Relaxed structures from a DFT study of AsMe3 adsorbed on α-cristobalite SiO2(101) with 4.9 single silanols per nm²

They can include metastable forms and reference structures, such as a clean host or a free molecule. Learned potentials proposed many of the starting structures, and made any amorphous part.

A slab (AsC3H25O64Si32), relaxed in r2SCAN+rVV10 with the first 40 atoms held:
125
Lattice="12.8567 0 0 -2.0524 12.6918 0 0 0 29" pbc="T T F"
H 7.08 2.814 5
H 3.353 5.987 5
H -0.375 9.16 5
H 8.755 12.333 5
H 1.73 0.184 5.474
H 10.859 3.357 5.474
H 7.132 6.53 5.474
H 3.405 9.703 5.474
O 5.86 1.102 6.332
O 2.133 4.275 6.332
O 11.262 7.448 6.332
O 7.535 10.621 6.332
Si 6.589 2.542 6.355
Si 2.862 5.715 6.355
Si -0.866 8.888 6.355
Si 8.264 12.061 6.355
Si 2.254 0.294 6.843
O 9.267 0.518 6.773
Si 11.383 3.467 6.843
O 5.539 3.691 6.773
Si 7.656 6.64 6.843
O 1.812 6.864 6.773
Si 3.929 9.813 6.843
O 10.941 10.037 6.773
O 0 2.816 6.898
O 9.129 5.989 6.898
O 5.402 9.162 6.898
O 1.675 12.335 6.898
Si 5.232 0.017 7.345
O 2.383 1.84 7.29
Si 1.505 3.19 7.345
O 11.512 5.013 7.29
Si 10.634 6.363 7.345
O 7.785 8.186 7.29
Si 6.907 9.536 7.345
O 4.058 11.358 7.29
O 7.806 2.577 7.414
O 4.078 5.75 7.414
O 0.351 8.923 7.414
O 9.48 12.096 7.414
Si 9.102 1.719 7.848
O 10.409 2.67 7.867
Si 5.38 4.894 7.852
O 6.681 5.85 7.862
Si 1.65 8.064 7.854
O 2.953 9.02 7.863
Si 10.778 11.239 7.856
O -0.773 12.19 7.864
O 5.232 0.646 8.832
O 1.542 3.812 8.832
O 10.665 7 8.826
O 6.941 10.183 8.819
O 8.868 1.145 9.339
O 5.21 4.329 9.355
O 1.461 7.487 9.352
O 10.566 10.686 9.36
O 9.25 5.295 10.234
O 5.468 8.504 10.197
Si 6.259 9.916 10.249
Si 4.581 0.416 10.289
O 0.11 2.132 10.255
Si 0.889 3.554 10.281
Si 10.009 6.727 10.268
O 1.742 11.691 10.29
O 3.583 1.633 10.642
O -0.14 4.76 10.599
O 8.972 7.917 10.611
O 5.237 11.116 10.589
Si 9.377 1.318 10.862
Si 5.69 4.55 10.887
Si 1.933 7.694 10.889
Si 11.041 10.865 10.9
O 10.846 0.677 11.03
O 7.159 3.933 11.141
O 3.413 7.095 11.129
O -0.345 10.243 11.105
O 9.512 2.872 11.284
O 5.809 6.118 11.261
O 2.033 9.258 11.271
O -1.711 12.417 11.339
O 5.765 0.422 11.392
Si 12.368 1.114 11.366
O 2.036 3.577 11.416
Si 8.713 4.273 11.379
O 11.167 6.749 11.396
Si 4.957 7.483 11.355
O 7.414 9.912 11.382
Si 1.191 10.632 11.395
Si -0.367 5.881 11.747
Si 8.733 9.048 11.745
Si 5.014 12.229 11.745
O 8.351 0.524 11.833
Si 3.39 2.765 11.795
O 4.637 3.79 11.837
O 0.896 6.886 11.835
O 9.996 10.052 11.838
O 12.519 1.892 12.784
O 8.957 4.962 12.839
O 5.181 8.207 12.803
O 1.317 11.273 12.881
H 9.872 4.936 13.155
O -0.709 5.142 13.159
H 6.083 8.16 13.152
O 8.383 8.327 13.166
H 4.94 10.563 13.234
H 2.204 11.453 13.214
O 4.71 11.498 13.166
O 3.293 2.117 13.271
H -0.336 4.259 13.277
H 8.716 7.432 13.296
H 2.619 1.447 13.417
H 11.942 1.58 13.52
H 7.619 11.497 13.48
H 8.138 1.562 14.179
C 7.927 11.535 14.523
H 8.827 10.934 14.648
As 10.377 0.699 14.998
C 8.561 1.406 15.168
H 7.13 11.144 15.156
H 7.937 0.707 15.725
H 8.603 2.361 15.691
C 10.753 0.425 16.9
H 9.635 12.568 17.007
H 10.852 1.391 17.393
H 7.891 12.552 17.361

A slab (AsC3H25O64Si32), relaxed in r2SCAN+rVV10 with the first 40 atoms held:
125
Lattice="12.8567 0 0 -2.0524 12.6918 0 0 0 29" pbc="T T F"
H 7.08 2.814 5
H 3.353 5.987 5
H -0.375 9.16 5
H 8.755 12.333 5
H 1.73 0.184 5.474
H 10.859 3.357 5.474
H 7.132 6.53 5.474
H 3.405 9.703 5.474
O 5.86 1.102 6.332
O 2.133 4.275 6.332
O 11.262 7.448 6.332
O 7.535 10.621 6.332
Si 6.589 2.542 6.355
Si 2.862 5.715 6.355
Si -0.866 8.888 6.355
Si 8.264 12.061 6.355
Si 2.254 0.294 6.843
O 9.267 0.518 6.773
Si 11.383 3.467 6.843
O 5.539 3.691 6.773
Si 7.656 6.64 6.843
O 1.812 6.864 6.773
Si 3.929 9.813 6.843
O 10.941 10.037 6.773
O 0 2.816 6.898
O 9.129 5.989 6.898
O 5.402 9.162 6.898
O 1.675 12.335 6.898
Si 5.232 0.017 7.345
O 2.383 1.84 7.29
Si 1.505 3.19 7.345
O 11.512 5.013 7.29
Si 10.634 6.363 7.345
O 7.785 8.186 7.29
Si 6.907 9.536 7.345
O 4.058 11.358 7.29
O 7.806 2.577 7.414
O 4.078 5.75 7.414
O 0.351 8.923 7.414
O 9.48 12.096 7.414
Si 9.104 1.72 7.852
O 10.408 2.672 7.866
Si 5.375 4.892 7.851
O 6.681 5.843 7.865
Si 1.653 8.066 7.851
O 2.954 9.023 7.862
Si 10.779 11.237 7.854
O -0.775 12.193 7.863
O 5.264 0.662 8.822
O 1.503 3.818 8.832
O 10.665 6.984 8.832
O 6.945 10.179 8.822
O 5.152 4.322 9.345
O 8.894 1.158 9.353
O 1.481 7.5 9.353
O 10.589 10.662 9.353
O 5.526 8.473 10.22
O 1.725 11.692 10.204
Si 4.58 0.405 10.253
O 0.059 2.184 10.301
Si 0.853 3.597 10.292
O 9.214 5.33 10.272
Si 10.013 6.741 10.284
Si 6.282 9.905 10.261
O 3.576 1.617 10.598
O -0.143 4.817 10.639
O 8.994 7.955 10.6
O 5.239 11.091 10.597
Si 9.369 1.342 10.889
Si 5.655 4.501 10.873
Si 1.965 7.728 10.883
Si 11.062 10.873 10.889
O 7.123 3.857 11.05
O 10.837 0.718 11.109
O 3.436 7.115 11.133
O -0.319 10.266 11.13
O 2.083 9.297 11.249
O 9.475 2.895 11.324
O 5.794 6.059 11.278
O -1.688 12.438 11.265
O 5.736 0.385 11.387
Si 12.373 1.116 11.399
O 2.038 3.604 11.394
Si 8.649 4.286 11.374
O 11.166 6.763 11.413
Si 4.989 7.455 11.37
O 7.435 9.936 11.395
Si 1.224 10.659 11.355
Si 8.759 9.072 11.749
Si 5.006 12.215 11.738
O 8.318 0.535 11.827
Si 3.345 2.729 11.755
O 4.623 3.721 11.843
Si -0.337 5.95 11.793
O 0.912 6.97 11.837
O 10.02 10.079 11.84
O 8.844 5.03 12.806
O 5.231 8.16 12.824
O 1.449 11.368 12.81
O 12.49 1.743 12.892
H 0.518 1.935 13.224
O 3.028 1.997 13.171
H 6.142 8.121 13.15
O 8.411 8.336 13.161
H 2.348 11.311 13.16
O 4.685 11.492 13.164
H 3.288 1.072 13.257
O -0.443 5.301 13.269
H 8.798 7.463 13.3
H 5 10.587 13.273
H 6.302 1.888 13.426
H 11.716 4.657 13.413
H 8.64 4.478 13.596
H 9.211 0.735 14.183
C 6.285 2.052 14.503
H 5.503 2.778 14.722
H 6.076 1.113 15.018
As 8.009 2.776 15.077
C 9.044 1.121 15.186
H 10.007 1.331 15.65
H 8.502 0.381 15.775
C 7.606 2.988 16.982
H 6.893 3.801 17.112
H 7.184 2.065 17.378
H 8.521 3.231 17.52

A slab (AsC3H25O64Si32), relaxed in r2SCAN+rVV10 with the first 40 atoms held:
125
Lattice="12.8567 0 0 -2.0524 12.6918 0 0 0 29" pbc="T T F"
H 7.08 2.814 5
H 3.353 5.987 5
H -0.375 9.16 5
H 8.755 12.333 5
H 1.73 0.184 5.474
H 10.859 3.357 5.474
H 7.132 6.53 5.474
H 3.405 9.703 5.474
O 5.86 1.102 6.332
O 2.133 4.275 6.332
O 11.262 7.448 6.332
O 7.535 10.621 6.332
Si 6.589 2.542 6.355
Si 2.862 5.715 6.355
Si -0.866 8.888 6.355
Si 8.264 12.061 6.355
Si 2.254 0.294 6.843
O 9.267 0.518 6.773
Si 11.383 3.467 6.843
O 5.539 3.691 6.773
Si 7.656 6.64 6.843
O 1.812 6.864 6.773
Si 3.929 9.813 6.843
O 10.941 10.037 6.773
O 0 2.816 6.898
O 9.129 5.989 6.898
O 5.402 9.162 6.898
O 1.675 12.335 6.898
Si 5.232 0.017 7.345
O 2.383 1.84 7.29
Si 1.505 3.19 7.345
O 11.512 5.013 7.29
Si 10.634 6.363 7.345
O 7.785 8.186 7.29
Si 6.907 9.536 7.345
O 4.058 11.358 7.29
O 7.806 2.577 7.414
O 4.078 5.75 7.414
O 0.351 8.923 7.414
O 9.48 12.096 7.414
Si 5.374 4.892 7.85
Si 9.105 1.721 7.854
O 10.409 2.672 7.865
O 6.681 5.842 7.866
Si 1.653 8.066 7.851
O 2.954 9.023 7.862
Si 10.779 11.237 7.855
O -0.775 12.192 7.863
O 5.265 0.659 8.823
O 1.512 3.821 8.829
O 10.67 6.98 8.834
O 6.942 10.174 8.825
O 5.136 4.32 9.341
O 8.9 1.17 9.36
O 1.478 7.501 9.353
O 10.586 10.67 9.357
O 5.516 8.47 10.223
O 1.728 11.684 10.205
Si 4.58 0.399 10.253
O 0.063 2.168 10.271
Si 0.853 3.585 10.281
O 9.206 5.325 10.258
Si 10.015 6.731 10.284
Si 6.279 9.898 10.263
O 3.571 1.606 10.596
O -0.153 4.797 10.627
O 8.999 7.948 10.598
O 5.242 11.09 10.6
Si 9.363 1.357 10.901
Si 5.642 4.497 10.867
Si 1.953 7.723 10.886
Si 11.055 10.873 10.896
O 7.11 3.851 11.028
O 10.834 0.744 11.132
O 3.424 7.111 11.14
O -0.325 10.272 11.135
O 9.46 2.907 11.349
O 5.781 6.054 11.276
O 2.071 9.291 11.259
O -1.701 12.438 11.284
O 5.735 0.382 11.389
Si 12.377 1.126 11.394
O 2.028 3.59 11.392
Si 8.628 4.298 11.37
O 11.163 6.739 11.418
Si 4.978 7.451 11.372
O 7.433 9.923 11.396
Si 1.22 10.657 11.36
Si 5.006 12.213 11.741
O 8.315 0.538 11.83
Si 3.338 2.719 11.752
O 4.614 3.712 11.841
Si -0.34 5.921 11.788
O 0.895 6.962 11.831
Si 8.757 9.059 11.751
O 10.014 10.074 11.843
O 8.782 5.074 12.787
O 5.224 8.153 12.826
O 1.447 11.372 12.811
O 12.535 1.798 12.868
H 0.579 1.896 13.203
O 3.011 1.983 13.166
H 6.135 8.115 13.151
O 8.414 8.315 13.159
H 2.345 11.312 13.164
O 4.685 11.49 13.166
H 3.293 1.065 13.259
H 12.008 4.379 13.316
O -0.431 5.243 13.252
H 8.77 7.424 13.273
H 4.998 10.584 13.274
H 6.362 1.921 13.41
H 8.632 4.527 13.591
H 9.289 0.793 14.167
C 6.337 2.068 14.488
H 5.546 2.783 14.713
H 6.135 1.12 14.988
As 8.05 2.808 15.079
C 9.104 1.162 15.174
H 8.564 0.406 15.744
H 10.058 1.377 15.653
C 7.636 2.99 16.984
H 6.913 3.793 17.12
H 7.222 2.057 17.368
H 8.545 3.237 17.529

A slab (AsC3H25O64Si32), relaxed in r2SCAN+rVV10 with the first 40 atoms held:
125
Lattice="12.8567 0 0 -2.0524 12.6918 0 0 0 29" pbc="T T F"
H 7.08 2.814 5
H 3.353 5.987 5
H -0.375 9.16 5
H 8.755 12.333 5
H 1.73 0.184 5.474
H 10.859 3.357 5.474
H 7.132 6.53 5.474
H 3.405 9.703 5.474
O 5.86 1.102 6.332
O 2.133 4.275 6.332
O 11.262 7.448 6.332
O 7.535 10.621 6.332
Si 6.589 2.542 6.355
Si 2.862 5.715 6.355
Si -0.866 8.888 6.355
Si 8.264 12.061 6.355
Si 2.254 0.294 6.843
O 9.267 0.518 6.773
Si 11.383 3.467 6.843
O 5.539 3.691 6.773
Si 7.656 6.64 6.843
O 1.812 6.864 6.773
Si 3.929 9.813 6.843
O 10.941 10.037 6.773
O 0 2.816 6.898
O 9.129 5.989 6.898
O 5.402 9.162 6.898
O 1.675 12.335 6.898
Si 5.232 0.017 7.345
O 2.383 1.84 7.29
Si 1.505 3.19 7.345
O 11.512 5.013 7.29
Si 10.634 6.363 7.345
O 7.785 8.186 7.29
Si 6.907 9.536 7.345
O 4.058 11.358 7.29
O 7.806 2.577 7.414
O 4.078 5.75 7.414
O 0.351 8.923 7.414
O 9.48 12.096 7.414
Si 9.104 1.721 7.853
O 10.409 2.672 7.865
Si 5.374 4.892 7.85
O 6.681 5.842 7.866
Si 1.653 8.066 7.851
O 2.954 9.023 7.862
Si 10.779 11.237 7.855
O -0.775 12.193 7.863
O 5.265 0.66 8.822
O 1.509 3.822 8.829
O 10.668 6.98 8.834
O 6.941 10.175 8.824
O 5.137 4.32 9.342
O 8.9 1.167 9.359
O 1.479 7.5 9.353
O 10.587 10.668 9.356
O 5.517 8.471 10.224
O 1.726 11.686 10.204
Si 4.579 0.4 10.253
O 0.06 2.172 10.274
Si 0.851 3.588 10.281
O 9.205 5.328 10.264
Si 10.014 6.733 10.285
Si 6.279 9.9 10.263
O 3.57 1.609 10.595
O -0.153 4.801 10.629
O 8.999 7.952 10.599
O 5.241 11.091 10.6
Si 9.364 1.355 10.899
Si 5.643 4.496 10.868
Si 1.955 7.724 10.886
Si 11.056 10.874 10.894
O 7.11 3.85 11.03
O 10.835 0.74 11.131
O 3.425 7.112 11.139
O -0.324 10.271 11.135
O 9.463 2.906 11.343
O 5.782 6.054 11.276
O 2.073 9.293 11.256
O -1.698 12.439 11.277
O 5.734 0.383 11.388
Si 12.377 1.125 11.395
O 2.028 3.594 11.39
Si 8.628 4.295 11.372
O 11.163 6.743 11.419
Si 4.98 7.451 11.373
O 7.433 9.927 11.396
Si 1.221 10.658 11.359
Si 5.005 12.215 11.74
O 8.315 0.539 11.83
Si 3.336 2.721 11.751
O 4.613 3.713 11.841
Si -0.34 5.927 11.79
O 0.897 6.965 11.831
Si 8.758 9.063 11.751
O 10.015 10.077 11.843
O 8.784 5.062 12.794
O 5.225 8.153 12.827
O 1.447 11.372 12.811
O 12.533 1.789 12.871
H 0.577 1.899 13.201
O 3.006 1.986 13.164
H 6.136 8.115 13.151
O 8.413 8.321 13.16
H 2.346 11.313 13.162
O 4.683 11.494 13.166
H 3.292 1.069 13.261
H 11.971 4.413 13.332
O -0.428 5.254 13.256
H 8.778 7.435 13.281
H 5 10.589 13.278
H 6.291 1.888 13.432
H 8.611 4.513 13.592
H 9.222 0.759 14.202
C 6.27 2.06 14.507
H 5.486 2.787 14.718
H 6.061 1.125 15.028
As 7.992 2.796 15.077
C 9.03 1.143 15.203
H 9.981 1.354 15.69
H 8.476 0.399 15.777
C 7.584 3.016 16.98
H 6.868 3.827 17.104
H 7.164 2.094 17.382
H 8.497 3.266 17.519
